Relaxed structures from a DFT study of gaseous V(OMe)3; name: trimethoxovanadium

They can include metastable forms and fragments. An ion may have rearranged or come apart. Learned potentials proposed many of the starting structures.

The neutral form of V(OMe)3 (3 C, 9 H, 3 O and 1 V atoms, triplet), relaxed in ωB97X-D3(BJ):
16
pbc="F F F"
V -0.306 0.279 0.444
C -2.454 -1.42 -1.069
O -1.599 -0.735 -0.203
H -2.609 -2.454 -0.715
H -3.437 -0.92 -1.115
H -2.038 -1.461 -2.091
C 1.05 2.593 -1.171
O 0.503 1.679 -0.269
H 1.135 2.154 -2.181
H 2.057 2.902 -0.84
H 0.417 3.495 -1.237
C 1.488 -1.25 2.089
O 0.434 -0.327 1.976
H 1.16 -2.141 2.655
H 2.341 -0.797 2.625
H 1.857 -1.597 1.103

The cation of V(OMe)3 (3 C, 9 H, 3 O and 1 V atoms, charge +1, doublet), relaxed in ωB97X-D3(BJ):
16
pbc="F F F"
V -0.045 0.005 -0.011
C 0.863 2.881 -0.761
O 0.45 1.544 -0.48
H 1.904 2.854 -1.112
H 0.209 3.283 -1.548
H 0.778 3.481 0.155
C -0.99 -0.612 2.885
O -0.559 -0.268 1.569
H -1.205 -1.689 2.92
H -0.186 -0.355 3.589
H -1.892 -0.029 3.114
C 0.142 -2.27 -2.12
O 0.021 -1.27 -1.11
H -0.852 -2.704 -2.295
H 0.833 -3.044 -1.758
H 0.528 -1.806 -3.038

The anion of V(OMe)3 (3 C, 9 H, 3 O and 1 V atoms, charge -1, quartet), relaxed in ωB97X-D3(BJ):
16
pbc="F F F"
V 0.014 0.901 0.822
C -0.401 -1.842 1.87
O -0.288 -0.484 2.108
H 0.504 -2.278 1.386
H -0.552 -2.411 2.816
H -1.263 -2.101 1.21
C -2.079 1.066 -1.275
O -1.47 1.61 -0.159
H -2.484 0.042 -1.097
H -1.392 0.982 -2.15
H -2.94 1.687 -1.614
C 2.476 0.553 -0.798
O 1.796 1.228 0.198
H 1.968 0.609 -1.79
H 3.499 0.97 -0.949
H 2.612 -0.532 -0.578
